Relaxed point defects in TiHfBa2O6 (Fm-3m)

Each is one defect in a periodic cell, named by the atoms that it adds and removes. Nearby atoms may have rearranged, and its site needn't be the most stable one. Unless it was free, the lattice is the bulk crystal's, which may come from another functional.

One Ti vacancy (Ba12Hf6O36Ti5, charge -4), loosely relaxed in r2SCAN:
59
Lattice="8.1642 4.0821 -4.0821 4.0821 -8.1642 -4.0821 -4.0821 -4.0821 -8.1642" pbc="T T T"
Ba 6.236 -6.242 -14.403
Ti 4.083 -8.188 -12.271
O 4.098 -6.234 -12.257
Hf 4.107 -4.135 -12.275
O 6.19 -4.134 -12.264
O 4.096 -2.209 -12.262
O 6.084 -8.156 -12.203
O 2.08 -8.121 -12.238
O 8.182 -6.058 -12.192
Ba 1.928 -10.325 -10.322
O 4.067 -8.177 -10.316
O 0.065 -4.078 -10.261
O 8.104 -4.073 -10.264
Ba 2.171 -1.911 -10.338
Ba 6.017 -1.914 -10.334
Ba 2.046 -6.126 -10.205
Ba 6.119 -6.123 -10.209
O 4.095 -4.124 -10.169
O -0.018 -8.109 -10.142
O 4.096 0.011 -10.042
Ti 0.001 -8.162 -8.163
O 1.974 -8.183 -8.218
Hf 4.058 -8.191 -8.215
O 0.063 -6.181 -8.157
O 8.102 -6.178 -8.163
O 4.07 -6.085 -8.209
O -1.858 -4.078 -8.174
Hf 0.072 -4.089 -8.163
O 2.159 -4.071 -8.179
Ti 4.083 -4.084 -8.167
O 6.008 -4.095 -8.156
Hf 8.093 -4.081 -8.172
O 10.021 -4.088 -8.161
O 0.063 -1.99 -8.171
O 8.103 -1.987 -8.178
O 4.096 -2.082 -8.126
Hf 4.108 0.023 -8.118
O 6.191 0.015 -8.115
O 4.067 -8.177 -6.29
O 4.071 -4.043 -6.166
O 8.184 -0.06 -6.193
O 0.061 -4.093 -6.071
O 8.099 -4.089 -6.073
Ba 2.046 -2.046 -6.124
Ba 6.119 -2.04 -6.128
Ba 5.993 -6.257 -5.998
Ba 2.148 -6.249 -6.002
O 4.098 0.008 -6.019
Ba 6.237 2.154 -6.011
O 4.069 -5.956 -4.072
Ti 0 -4.089 -4.09
O 1.975 -4.034 -4.068
Hf 4.057 -4.033 -4.06
O -0.017 -2.11 -4.141
O 4.067 -1.936 -4.076
O 2.08 -0.012 -4.131
Ti 4.082 0.019 -4.064
O 6.084 -0.047 -4.095
Ba 1.929 -1.925 -1.93

One interstitial Hf atom (Ba12Hf7O36Ti6, charge +4), loosely relaxed in r2SCAN:
61
Lattice="8.1642 4.0821 -4.0821 4.0821 -8.1642 -4.0821 -4.0821 -4.0821 -8.1642" pbc="T T T"
Ba 6.159 -6.134 -14.467
O 8.356 -6.133 -12.454
O 6.085 -8.232 -12.351
Ti 4.122 -8.131 -12.431
O 4.107 -6.169 -12.382
Hf 4.083 -4.078 -12.371
O 6.162 -3.981 -12.385
O 2.127 -8.12 -12.166
Ti 4.07 -0.1 -12.197
O 4.068 -2.056 -12.11
Ba 6.422 -6.074 -11.105
O 8.136 -4.063 -10.304
O 4.086 -0.035 -10.281
Ba 2.02 -10.226 -10.226
O 0.028 -8.085 -10.17
Ba 2.133 -6.099 -10.226
O 0.031 -3.967 -10.227
Ba 6.144 -2.098 -10.244
Ba 2.024 -2.036 -10.217
O 4.385 -4.573 -9.878
O 4.458 -7.585 -9.842
Hf 5.628 -6.144 -8.666
O 7.793 -6.162 -8.371
Ti 0.085 -7.99 -8.285
O 4.099 -2.123 -8.288
O 1.988 -8.115 -8.194
O 0.055 -6.128 -8.205
O 2.099 -4.069 -8.156
Hf 8.154 -4.089 -8.245
Hf 4.196 -0.057 -8.237
O 6.2 -0.083 -8.195
O 10.188 -4.179 -8.137
O -2.074 -4.125 -8.119
Hf 0.011 -4.053 -8.133
O 8.135 -2.043 -8.13
Hf 3.95 -8.337 -7.973
O 6.058 -4.24 -7.984
Ti 3.944 -3.932 -8.021
O 0.018 -1.947 -8.024
O 4.071 -6.127 -7.59
O 8.108 0.045 -6.165
O 8.154 -4.182 -6.087
O 0.024 -4.127 -6.061
O 4.054 -3.89 -6.108
Ba 6.122 -2.039 -6.125
Ba 2.002 -1.915 -6.069
O 4.069 -0.04 -6.128
Ba 6.044 1.975 -6.11
O 4.017 -8.33 -5.959
Ba 2 -6.112 -6.031
Ba 6.139 -6.143 -5.732
O 4.061 -6.135 -4.077
Ti 0.005 -4.125 -4.135
Hf 4.069 -4.047 -4.067
O -0.042 -2.121 -4.139
O 1.979 -4.075 -4.043
O 4.025 -1.912 -4.028
Ti 4.103 -0.038 -4.032
O 6.055 0.059 -4.036
O 2.017 0.136 -3.849
Ba 2.05 -2.02 -2.03

One interstitial Ti atom (Ba12Hf6O36Ti7, charge +3, atomic moments summing to 0.9 μB), loosely relaxed in r2SCAN:
61
Lattice="8.1642 4.0821 -4.0821 4.0821 -8.1642 -4.0821 -4.0821 -4.0821 -8.1642" pbc="T T T"
Ba 6.09 -6.107 -14.288
Hf 4.068 -4.102 -12.268
Ti 8.121 -4.109 -12.258
O 2.098 -8.15 -12.234
Ti 4.087 -8.099 -12.208
O 6.084 -8.144 -12.22
O 4.085 -6.151 -12.225
O 8.134 -6.064 -12.24
O 6.136 -4.069 -12.245
O 4.064 -1.961 -12.242
Ti 4.069 -0.079 -12.14
O 4.068 0.027 -10.257
Ba 2.026 -10.189 -10.218
O 4.084 -8.13 -10.239
Ba 2.031 -6.107 -10.159
Ba 6.119 -6.109 -10.173
O 0.058 -4.101 -10.235
O 8.077 -4.095 -10.241
Ba 2.069 -2.022 -10.189
Ba 6.065 -2.022 -10.188
O -0.03 -8.166 -10.147
O 4.067 -4.075 -10.129
Hf 4.07 -8.229 -8.233
O -0.089 -6.154 -8.182
O 8.222 -6.151 -8.182
Hf 8.152 -4.065 -8.151
O -2.123 -4.039 -8.178
Ti 4.072 -3.975 -8.246
O 10.249 -4.029 -8.182
O 1.961 -8.146 -8.149
Hf -0.012 -4.063 -8.148
O 2.09 -4.095 -8.121
O 6.047 -4.097 -8.121
O 4.071 -2.092 -8.141
O 0.054 -1.981 -8.122
O 8.078 -1.978 -8.121
O 6.14 0.032 -8.145
Ti 8.094 0.042 -8.1
Hf 4.057 0.05 -8.118
O 4.069 -6.096 -8.025
O 8.135 0.025 -6.152
O 4.065 -8.02 -6.099
Ba 1.439 -6.099 -6.112
Ti 4.072 -6.103 -6.109
Ba 6.691 -6.116 -6.11
O 4.073 -4.19 -6.12
O -0.088 -4.033 -6.062
O 8.22 -4.038 -6.066
Ba 2.021 -2.051 -6.119
Ba 6.123 -2.041 -6.109
O 4.086 0.007 -6.066
Ba 6.098 2.075 -6.108
O 4.074 -6.116 -4.195
O 1.972 -4.063 -4.07
O 4.085 -1.979 -4.088
O 2.087 0.013 -4.066
Ti 4.108 -0.012 -4.117
O 6.076 0.002 -4.07
Hf 4.057 -3.984 -3.986
O -0.028 -2.071 -4.049
Ba 2.022 -1.994 -2.022

O in place of one Ba atom (Ba11Hf6O37Ti6, charge -2), loosely relaxed in r2SCAN:
60
Lattice="8.1642 4.0821 -4.0821 4.0821 -8.1642 -4.0821 -4.0821 -4.0821 -8.1642" pbc="T T T"
Ba 6.131 -6.059 -14.299
O 2.132 -8.093 -12.301
O 4.114 -6.128 -12.261
Hf 4.114 -4.047 -12.264
O 4.093 -1.967 -12.275
Ti 4.081 -8.18 -12.236
O 6.114 -8.133 -12.235
O 6.187 -4.025 -12.212
O 8.097 -6.012 -12.141
O 3.781 0.044 -10.385
O 4.144 -8.091 -10.274
O 0.036 -4.05 -10.264
O -0.024 -8.109 -10.156
Ba 2.046 -6.11 -10.207
Ba 6.126 -6.09 -10.209
O 4.082 -4.055 -10.155
O 8.187 -4.026 -10.245
Ba 2.036 -2.045 -10.212
Ba 6.16 -2.042 -10.226
O 5.147 0.388 -9.888
Hf 4.046 -8.192 -8.26
O -2.093 -4.112 -8.339
Ti 0.049 -8.186 -8.202
O 0.019 -6.107 -8.179
O 4.087 -6.054 -8.166
O 8.172 -6.147 -8.178
Ti 4.09 -4.063 -8.164
O 6.089 -4.056 -8.175
O 10.259 -4.071 -8.224
O 2.091 -4.033 -8.16
Hf 8.201 -4.042 -8.181
O 0.062 -1.959 -8.222
O 4.121 -2.021 -8.217
O 8.196 -1.98 -8.151
Hf 4.131 0.064 -8.153
O 1.999 -8.095 -8.142
Hf -0.053 -4.028 -8.119
O 6.288 -0.016 -7.85
O 4.115 -4.029 -6.188
O 4.052 -8.153 -6.137
Ba 2.023 -6.067 -6.148
Ba 6.152 -6.091 -6.145
O 0.017 -4.098 -6.064
O 8.202 -4.061 -6.096
Ba 2.045 -2.034 -6.126
Ba 6.155 -2.032 -6.106
O 4.087 0.021 -6.074
O 8.291 0.032 -6.136
Ba 6.138 2.069 -6.138
Ti 4.126 -8.102 -4.252
O 4.078 -6.164 -4.214
O 2.07 -4.069 -4.103
Hf 4.135 -4.113 -4.051
Ti -0.047 -4.02 -4.093
O 0.077 -2.067 -4.051
O 4.11 -1.98 -4.084
O 2.088 0.025 -4.08
Ti 4.093 0.014 -4.081
O 6.093 0.026 -4.099
Ba 2.074 -2.04 -2.072

O in place of one Ba atom (Ba11Hf6O37Ti6, charge -4), loosely relaxed in r2SCAN:
60
Lattice="8.1642 4.0821 -4.0821 4.0821 -8.1642 -4.0821 -4.0821 -4.0821 -8.1642" pbc="T T T"
Ba 6.144 -6.145 -14.291
O 2.101 -8.056 -12.276
Ti 4.046 -8.182 -12.157
O 6.067 -8.123 -12.169
O 4.081 -6.104 -12.224
O 8.137 -6.026 -12.165
O 6.168 -4.093 -12.215
Hf 4.101 -4.042 -12.249
O 4.245 -1.925 -12.185
O 4.1 -8.085 -10.258
O 0.149 -4.057 -10.31
Ba 6.11 -6.112 -10.188
O 8.152 -4.043 -10.237
Ba 2.027 -1.993 -10.19
O 3.828 -0.019 -10.158
O -0.036 -8.082 -10.126
Ba 2.002 -6.078 -10.149
O 4.046 -4.041 -10.139
Ba 6.118 -2.149 -10.092
O -2.056 -4.039 -9.129
Ti 0.027 -8.169 -8.175
O 1.939 -8.043 -8.16
O 4.062 -6.052 -8.178
O 8.127 -6.141 -8.169
O 0.018 -1.952 -8.199
Hf 4.124 0.074 -8.179
Hf 4.03 -8.176 -8.143
O -0.113 -6.069 -8.117
O 10.165 -4.069 -8.15
O 2.082 -4.042 -8.133
Ti 3.976 -4.047 -8.138
O 6.049 -4.047 -8.146
Hf 8.197 -4.044 -8.134
O 4.06 -2.053 -8.115
O 8.151 -1.971 -8.122
O 6.186 -0.031 -8.072
Ti -3.629 -3.985 -7.988
Hf -0.334 -3.997 -8.038
O -2.061 -3.866 -6.908
O 3.906 -8.149 -6.176
Ba 6.1 -5.969 -6.211
Ba 2.058 -6.133 -6.073
O 4.068 -4.065 -6.132
O 8.158 -4.039 -6.061
Ba 2.029 -2.019 -6.115
Ba 6.124 -1.99 -6.09
O 4.075 0.029 -6.071
O 8.184 0.044 -6.129
Ba 6.164 2.109 -6.071
O 0.237 -4.105 -5.987
O 4.137 -6.163 -4.102
Ti -0.046 -4.027 -4.148
O 0.037 -2.083 -4.064
O 4.101 -1.986 -4.082
O 2.07 0.019 -4.086
O 6.11 0.083 -4.122
O 2.06 -4.116 -4.023
Hf 4.129 -4.119 -4.016
Ti 4.069 0.025 -4.021
Ba 2.026 -2.128 -2.111

O in place of one Ba atom (Ba11Hf6O37Ti6, charge -1, atomic moments summing to 0.9 μB), loosely relaxed in r2SCAN:
60
Lattice="8.1642 4.0821 -4.0821 4.0821 -8.1642 -4.0821 -4.0821 -4.0821 -8.1642" pbc="T T T"
Ba 6.119 -6.079 -14.283
O 2.12 -8.104 -12.307
O 6.135 -8.131 -12.276
O 4.104 -6.129 -12.258
Hf 4.102 -4.06 -12.256
O 4.079 -1.954 -12.259
Ti 4.056 -8.191 -12.245
O 6.17 -4.024 -12.228
O 8.072 -6.006 -12.089
O 4.15 -8.1 -10.299
O 0.018 -4.045 -10.257
O 4.077 0.045 -10.342
O -0.037 -8.139 -10.155
Ba 2.035 -6.112 -10.202
Ba 6.111 -6.073 -10.188
O 4.083 -4.047 -10.158
O 8.196 -4.013 -10.236
Ba 2.039 -2.041 -10.205
Ba 6.169 -2.031 -10.214
O 5.14 0.785 -9.863
Hf 4.04 -8.209 -8.296
O -2.103 -4.111 -8.296
Ti 0.043 -8.183 -8.196
O 1.995 -8.113 -8.151
O 8.178 -6.152 -8.177
O 0.012 -6.112 -8.18
O 4.079 -6.057 -8.185
Ti 4.075 -4.069 -8.162
O 6.094 -4.05 -8.175
Hf 8.199 -4.052 -8.176
O 10.293 -4.075 -8.156
O 2.09 -4.036 -8.162
O 0.061 -1.959 -8.224
O 4.102 -2.018 -8.21
O 8.214 -1.987 -8.156
Hf -0.055 -4.026 -8.118
Hf 4.107 0.068 -8.057
O 6.233 -0.086 -8.003
O 4.064 -8.167 -6.166
Ba 2.033 -6.08 -6.168
Ba 6.142 -6.09 -6.164
O 4.105 -4.049 -6.183
O 8.213 0.029 -6.159
O 0.038 -4.107 -6.068
O 8.195 -4.063 -6.094
Ba 2.057 -2.044 -6.128
Ba 6.152 -2.044 -6.113
O 4.093 0.015 -6.068
Ba 6.137 2.053 -6.149
Ti 4.122 -8.129 -4.321
O 4.061 -6.179 -4.197
O 2.033 -4.077 -4.096
Ti 0.021 -4.039 -4.119
O 0.063 -2.081 -4.067
O 4.104 -1.988 -4.071
O 2.088 0.013 -4.091
O 6.084 0.023 -4.089
Hf 4.145 -4.132 -4.047
Ti 4.087 0.007 -4.043
Ba 2.081 -2.056 -2.065

O in place of one Ba atom (Ba11Hf6O37Ti6, charge -3, atomic moments summing to 0.9 μB), loosely relaxed in r2SCAN:
60
Lattice="8.1642 4.0821 -4.0821 4.0821 -8.1642 -4.0821 -4.0821 -4.0821 -8.1642" pbc="T T T"
Ba 6.13 -6.116 -14.274
O 2.103 -8.074 -12.278
Ti 4.047 -8.179 -12.155
O 6.078 -8.118 -12.176
O 4.08 -6.115 -12.221
O 8.136 -6.027 -12.169
Hf 4.093 -4.055 -12.242
O 6.163 -4.077 -12.213
O 4.189 -1.934 -12.192
O 0.118 -4.057 -10.276
O 4.113 -8.087 -10.243
Ba 2.015 -6.095 -10.157
Ba 6.118 -6.108 -10.176
O 8.162 -4.047 -10.231
Ba 2.027 -2.006 -10.184
O 3.841 -0.013 -10.184
O -0.031 -8.087 -10.123
O 4.057 -4.048 -10.135
Ba 6.128 -2.131 -10.121
O -2.079 -4.055 -8.976
Ti 0.035 -8.184 -8.175
O 8.147 -6.141 -8.157
O 4.069 -6.049 -8.159
O 10.224 -4.068 -8.152
O 0.043 -1.951 -8.201
Hf 4.107 0.065 -8.175
Hf 4.033 -8.178 -8.139
O 1.953 -8.052 -8.144
O -0.088 -6.072 -8.119
Hf -0.19 -4.007 -8.06
O 2.071 -4.045 -8.139
Ti 4.006 -4.049 -8.138
O 6.069 -4.043 -8.147
Hf 8.209 -4.043 -8.136
O 4.064 -2.053 -8.132
O 8.171 -1.972 -8.132
O 6.186 -0.032 -8.127
Ti -3.855 -3.999 -8.039
O -2.108 -3.797 -7.06
Ba 6.114 -5.978 -6.185
O 3.938 -8.155 -6.134
Ba 2.049 -6.113 -6.086
O 4.078 -4.053 -6.14
O 8.176 -4.039 -6.065
Ba 2.036 -2.011 -6.103
Ba 6.127 -1.996 -6.102
O 4.087 0.026 -6.073
O 8.165 0.038 -6.133
Ba 6.148 2.081 -6.089
O 0.201 -4.097 -6.007
O 4.075 -6.158 -4.12
Ti -0.042 -4.025 -4.139
O 4.102 -1.98 -4.071
O 2.08 0.022 -4.059
O 6.1 0.064 -4.1
O 2.049 -4.088 -4.032
Hf 4.121 -4.111 -4.018
O 0.038 -2.078 -4.047
Ti 4.077 0.023 -4.017
Ba 2.03 -2.132 -2.092

O in place of one Hf atom (Ba12Hf5O37Ti6, charge -2), loosely relaxed in r2SCAN:
60
Lattice="8.1642 4.0821 -4.0821 4.0821 -8.1642 -4.0821 -4.0821 -4.0821 -8.1642" pbc="T T T"
Ba 6.119 -6.141 -14.329
Ti 4.014 -8.194 -12.406
O 2.093 -8.193 -12.277
O 8.255 -6.023 -12.253
Hf 4.059 -4.09 -12.254
Ti 8.027 -4.09 -12.304
O 4.062 -6.225 -12.186
O 6.18 -4.133 -12.23
O 4.129 -2.034 -12.217
O 6.02 -8.136 -12.125
O 8.244 -4.088 -10.29
Ba 2.029 -10.254 -10.232
O -0.032 -8.17 -10.16
Ba 2.031 -6.046 -10.221
O 0.027 -4.049 -10.218
O 4.094 -4.043 -10.168
Ba 2.063 -2.047 -10.21
Ba 6.096 -2.032 -10.191
O 4.05 0.018 -10.171
Ba 5.963 -6.227 -10.06
O 3.833 -8.057 -10.041
O 3.29 -8.493 -8.711
O 2.022 -7.839 -8.3
Hf 8.169 -4.104 -8.254
O -0.021 -6.182 -8.18
O 8.2 -6.159 -8.158
Hf -0.002 -4.096 -8.165
Ti 4.057 -4.074 -8.15
O 6.117 -4.028 -8.173
Ti 8.176 -0.05 -8.189
O 6.16 -0.043 -8.16
O 4.106 -5.849 -8.114
O -2.067 -4.083 -8.112
O 10.245 -4.113 -8.098
O 2.062 -4.026 -8.149
O 8.206 -2.088 -8.143
O -0.008 -1.976 -8.103
O 4.057 -2.005 -8.138
Hf 4.061 0.012 -8.137
Ba 2.138 -6.161 -6.19
Ba 5.995 -6.246 -6.247
Ba 6.096 -2.021 -6.157
Ba 6.245 2.104 -6.231
O 0.009 -4.157 -6.091
O 8.161 -4.118 -6.069
O 4.082 -4.004 -6.141
O 8.193 -0.112 -6.127
O 4.143 0.041 -6.071
Ba 1.952 -1.977 -6.023
O 4.058 -8.172 -5.889
Ti 4.075 -8.164 -4.104
O 2.049 -4.189 -4.095
Hf 4.074 -4.075 -4.094
O 4.136 -2.01 -4.056
O 2.271 -0.011 -4.095
Ti 4.068 0.027 -4.103
O 6.142 0.022 -4.084
O 4.119 -6.164 -4.043
O 0.13 -2.371 -4.015
Ba 1.942 -1.931 -2.153

O in place of one Hf atom (Ba12Hf5O37Ti6, charge -4), loosely relaxed in r2SCAN:
60
Lattice="8.1642 4.0821 -4.0821 4.0821 -8.1642 -4.0821 -4.0821 -4.0821 -8.1642" pbc="T T T"
Ba 6.103 -6.163 -14.309
O 2.106 -8.192 -12.273
Ti 4.085 -8.21 -12.27
O 6.133 -8.135 -12.341
O 4.07 -6.151 -12.284
O 6.11 -4.104 -12.295
Ti 7.987 -4.11 -12.261
O 8.187 -6.037 -12.237
Hf 4.033 -4.098 -12.249
O 4.119 -2.001 -12.222
O 4.225 -8.187 -10.499
Ba 2.109 -10.277 -10.274
O 0.066 -4.09 -10.247
O 4.105 -4.055 -10.166
O 7.934 -4.118 -10.232
Ba 2.051 -2.045 -10.219
Ba 6.117 -2.037 -10.199
O 4.122 0.026 -10.212
O 0.055 -8.161 -10.118
Ba 6.027 -6.25 -10.09
Ba 2.221 -6.335 -10.013
O 2.58 -8.573 -8.54
O 8.198 -6.164 -8.168
O -0.19 -6.143 -8.203
O -2.057 -4.056 -8.16
Hf 0.026 -4.13 -8.196
O 2.084 -4.07 -8.153
Hf 8.163 -4.103 -8.196
O 10.247 -4.089 -8.17
O 8.222 -2.054 -8.185
O 0.018 -2.027 -8.239
O 4.073 -2.024 -8.158
Hf 4.093 0.004 -8.161
O 6.192 -0.021 -8.184
O 4.115 -5.88 -8.128
Ti 4.095 -4.088 -8.142
O 6.076 -4.019 -8.102
O 1.678 -7.771 -7.75
Ba 6.279 2.207 -6.308
Ba 6.047 -6.227 -6.233
O 8.157 -0.039 -6.162
O 0.047 -4.141 -6.11
O 8.177 -4.085 -6.145
O 4.075 -4.02 -6.115
Ba 6.134 -2.043 -6.121
O 4.137 0.01 -6.098
Ba 2.148 -6.037 -6.039
Ba 1.97 -1.951 -6.034
O 4.112 -8.134 -5.899
Ti 0.011 -4.082 -4.083
O 0.151 -2.321 -4.106
O 4.167 -2.012 -4.057
O 2.298 -0.009 -4.083
Ti 4.105 0.003 -4.082
O 6.125 0.036 -4.091
O 4.115 -6.14 -4.03
O 2.077 -4.141 -4.016
Hf 4.121 -4.056 -4.047
Ba 1.96 -1.928 -2.157
Ti 0.027 -0.005 -0.028

O in place of one Hf atom (Ba12Hf5O37Ti6, charge -6), loosely relaxed in r2SCAN:
60
Lattice="8.1642 4.0821 -4.0821 4.0821 -8.1642 -4.0821 -4.0821 -4.0821 -8.1642" pbc="T T T"
Ba 6.126 -6.141 -14.337
O 6.117 -8.215 -12.539
Ti 4.143 -8.216 -12.33
O 7.844 -6.133 -12.264
O 6.069 -4.035 -12.301
O 2.116 -8.201 -12.237
O 4.091 -6.204 -12.245
Hf 4.096 -4.111 -12.221
Ti 8.035 -4.147 -12.182
O 4.072 -2.047 -12.167
O 4.489 -8.499 -10.64
Ba 1.93 -6.02 -10.308
O 0.014 -4.09 -10.228
O 7.84 -4.066 -10.2
Ba 2.054 -2.038 -10.225
Ba 6.124 -1.994 -10.19
O 4.136 -0.027 -10.236
O 0.008 -8.184 -10.137
O 4.093 -4.085 -10.128
Ba 5.747 -6.37 -9.959
Ba 2.364 -9.725 -9.871
O 3.161 -7.361 -8.974
O 0.023 -2.101 -8.333
O 8.154 -6.162 -8.172
Ti -4.033 -4.058 -8.152
Hf 8.149 -4.055 -8.228
O 10.242 -4.105 -8.182
Hf 4.067 0.06 -8.193
O 0.008 -6.195 -8.148
O -2.033 -4.141 -8.123
Hf 0.024 -4.109 -8.126
O 2.114 -4.097 -8.134
Ti 4.146 -4.002 -8.116
O 6.116 -3.788 -8.112
O 4.051 -1.996 -8.129
O 8.22 -2.014 -8.142
O 6.162 0.011 -8.147
O 4.491 -5.693 -7.834
O 1.543 -8.606 -7.722
Ba 2.367 -6.458 -6.604
O 8.135 -4.12 -6.172
Ba 6.175 -6.207 -6.072
O 0.034 -4.083 -6.068
O 4.105 -3.92 -6.068
Ba 6.132 -2.019 -6.125
O 8.154 -0.083 -6.122
O 4.074 0.005 -6.088
Ba 2.097 -2.097 -6.042
Ba 6.237 1.96 -6.046
O 4.172 -8.265 -5.865
O 4.115 -6.183 -4.085
Ti 0.047 -4.097 -4.107
Hf 4.105 -4.122 -4.057
O 4.1 -2.025 -4.075
Ti 4.03 0.017 -4.098
O 6.115 0.019 -4.101
O 2.05 -4.125 -4.024
O 0.089 -2.303 -3.983
O 2.256 -0.056 -4.037
Ba 1.962 -1.971 -2.111

O in place of one Hf atom (Ba12Hf5O37Ti6, charge -1, atomic moments summing to 0.9 μB), loosely relaxed in r2SCAN:
60
Lattice="8.1642 4.0821 -4.0821 4.0821 -8.1642 -4.0821 -4.0821 -4.0821 -8.1642" pbc="T T T"
Ba 6.112 -6.14 -14.337
Ti 4.032 -8.185 -12.458
Hf 4.013 -4.088 -12.253
Ti 7.948 -4.077 -12.295
O 2.119 -8.176 -12.207
O 4.064 -6.227 -12.173
O 8.199 -6.017 -12.246
O 6.15 -4.098 -12.238
O 4.096 -2.032 -12.23
O 5.998 -8.147 -12.147
O 8.242 -4.086 -10.321
Ba 2.023 -10.276 -10.203
Ba 2.006 -6.067 -10.207
O 0.02 -4.053 -10.213
O 4.083 -4.039 -10.175
Ba 2.057 -2.047 -10.216
Ba 6.076 -2.012 -10.184
O 4.039 0.019 -10.175
O 0.009 -8.162 -10.124
Ba 6.02 -6.2 -10.092
O 3.895 -8.163 -9.913
O 3.635 -8.184 -8.574
O 2.293 -8.162 -8.312
Hf 8.167 -4.095 -8.274
O 0.046 -6.21 -8.18
O 8.198 -6.152 -8.17
O 4.052 -5.847 -8.158
Hf -0.006 -4.09 -8.164
Ti 4.055 -4.068 -8.167
O 6.11 -4.043 -8.195
O 8.186 -2.074 -8.169
O 6.138 -0.053 -8.161
O -2.065 -4.103 -8.122
O 10.233 -4.093 -8.113
O 2.058 -4.01 -8.149
O -0.028 -1.961 -8.097
O 4.042 -2.016 -8.133
Hf 4.057 0.003 -8.144
Ba 5.985 -6.233 -6.254
Ba 2.122 -6.153 -6.179
Ba 6.089 -2.029 -6.161
Ba 6.204 2.07 -6.197
O 0.009 -4.168 -6.094
O 8.139 -4.114 -6.097
O 4.099 -4.025 -6.126
O 8.183 -0.085 -6.133
O 4.122 0.032 -6.075
Ba 1.979 -2.011 -6.039
O 4.048 -8.163 -5.892
Ti 4.064 -8.168 -4.11
Ti 0.002 -4.116 -4.113
O 2.04 -4.148 -4.075
Hf 4.088 -4.074 -4.084
O 0 -2.334 -4.085
O 4.124 -2.01 -4.056
O 2.25 0.001 -4.106
Ti 4.038 0.018 -4.104
O 6.117 -0.003 -4.082
O 4.112 -6.154 -4.035
Ba 1.919 -1.923 -2.186

O in place of one Hf atom (Ba12Hf5O37Ti6, charge -3, atomic moments summing to 0.9 μB), loosely relaxed in r2SCAN:
60
Lattice="8.1642 4.0821 -4.0821 4.0821 -8.1642 -4.0821 -4.0821 -4.0821 -8.1642" pbc="T T T"
Ba 6.105 -6.157 -14.312
O 2.087 -8.183 -12.303
Ti 4.063 -8.195 -12.27
O 6.113 -8.125 -12.302
O 4.069 -6.15 -12.283
O 8.238 -6.024 -12.252
O 6.136 -4.113 -12.285
Ti 7.981 -4.094 -12.252
Hf 4.035 -4.094 -12.249
O 4.108 -2.013 -12.221
O 4.123 -8.175 -10.488
Ba 2.094 -10.258 -10.255
O 8.09 -4.099 -10.273
O 0.061 -4.107 -10.243
O 4.096 -4.055 -10.177
Ba 2.045 -2.036 -10.199
Ba 6.105 -2.032 -10.186
O 4.11 0.02 -10.202
O 0.085 -8.161 -10.116
Ba 6.001 -6.253 -10.081
Ba 2.134 -6.174 -10.149
O 2.908 -8.487 -8.473
O -0.06 -6.182 -8.178
O 8.211 -6.165 -8.18
Hf 0.017 -4.113 -8.189
Hf 8.158 -4.101 -8.183
O 2.074 -4.042 -8.16
O 6.086 -4.041 -8.158
O 8.205 -2.054 -8.185
O -0.003 -2.028 -8.231
O 4.071 -2.02 -8.152
Hf 4.083 0.002 -8.159
O 6.182 -0.039 -8.174
Ti 8.164 -0.002 -8.165
O 4.072 -5.87 -8.147
O -2.052 -4.09 -8.138
Ti 4.073 -4.089 -8.141
O 10.247 -4.097 -8.141
O 1.858 -7.872 -7.885
Ba 6.031 -6.225 -6.225
O 8.159 -0.038 -6.154
Ba 6.203 2.09 -6.174
Ba 2.129 -6.071 -6.063
O 0.036 -4.138 -6.105
O 8.167 -4.092 -6.145
O 4.069 -4.028 -6.127
Ba 6.122 -2.053 -6.138
O 4.143 0.024 -6.089
Ba 1.953 -1.948 -6.036
O 4.083 -8.156 -5.885
Hf 4.106 -4.063 -4.059
O 0.065 -2.31 -4.083
O 4.154 -2.011 -4.056
O 2.281 -0.007 -4.084
Ti 4.077 0.002 -4.084
O 6.127 0.016 -4.085
O 4.11 -6.144 -4.031
O 2.056 -4.123 -4.027
Ba 1.933 -1.921 -2.161
Ti 0.006 -0.007 -0.026

O in place of one Hf atom (Ba12Hf5O37Ti6, charge -5, atomic moments summing to 0.9 μB), loosely relaxed in r2SCAN:
60
Lattice="8.1642 4.0821 -4.0821 4.0821 -8.1642 -4.0821 -4.0821 -4.0821 -8.1642" pbc="T T T"
Ba 6.127 -6.153 -14.328
O 6.112 -8.253 -12.414
Ti 4.12 -8.196 -12.277
O 4.107 -6.176 -12.273
O 7.861 -6.14 -12.273
O 6.095 -4.054 -12.279
O 2.108 -8.179 -12.246
Hf 4.103 -4.093 -12.238
Ti 8.04 -4.104 -12.227
O 4.093 -2.025 -12.194
O 4.352 -8.282 -10.531
Ba 2.038 -6.033 -10.298
O 0.056 -4.1 -10.228
O 4.108 -4.057 -10.155
O 7.855 -4.061 -10.19
Ba 2.059 -2.028 -10.21
Ba 6.128 -2.003 -10.179
O 4.12 -0.017 -10.228
O 0.024 -8.171 -10.138
Ba 6.004 -6.236 -10.095
Ba 2.269 -9.906 -9.939
O 2.844 -7.636 -8.702
O 0.023 -6.193 -8.16
O 8.198 -6.163 -8.17
Ti -4.018 -4.054 -8.163
O 2.108 -4.084 -8.154
Hf 8.17 -4.057 -8.208
O 10.258 -4.088 -8.183
O -0.002 -2.063 -8.249
O 8.204 -2.022 -8.152
Hf 4.088 0.04 -8.192
O 6.177 0.014 -8.162
O -2.026 -4.131 -8.12
Hf 0.023 -4.098 -8.141
Ti 4.121 -4.054 -8.135
O 6.111 -3.917 -8.076
O 4.088 -2.019 -8.14
O 4.351 -5.801 -8.05
O 1.536 -8.627 -7.696
Ba 2.27 -6.388 -6.426
Ba 6.117 -6.189 -6.165
O 0.056 -4.113 -6.082
O 8.17 -4.11 -6.148
O 4.081 -4 -6.103
Ba 2.036 -2.005 -6.06
Ba 6.142 -2.038 -6.138
O 8.175 -0.057 -6.143
O 4.115 0.003 -6.086
Ba 6.262 1.968 -6.056
O 4.174 -8.204 -5.877
O 4.139 -6.167 -4.053
Ti 0.064 -4.087 -4.113
Hf 4.105 -4.108 -4.069
O 4.139 -2.021 -4.066
O 2.284 -0.02 -4.065
Ti 4.067 0.014 -4.098
O 6.133 0.01 -4.094
O 2.056 -4.129 -4.035
O 0.093 -2.292 -4.045
Ba 1.958 -1.939 -2.145
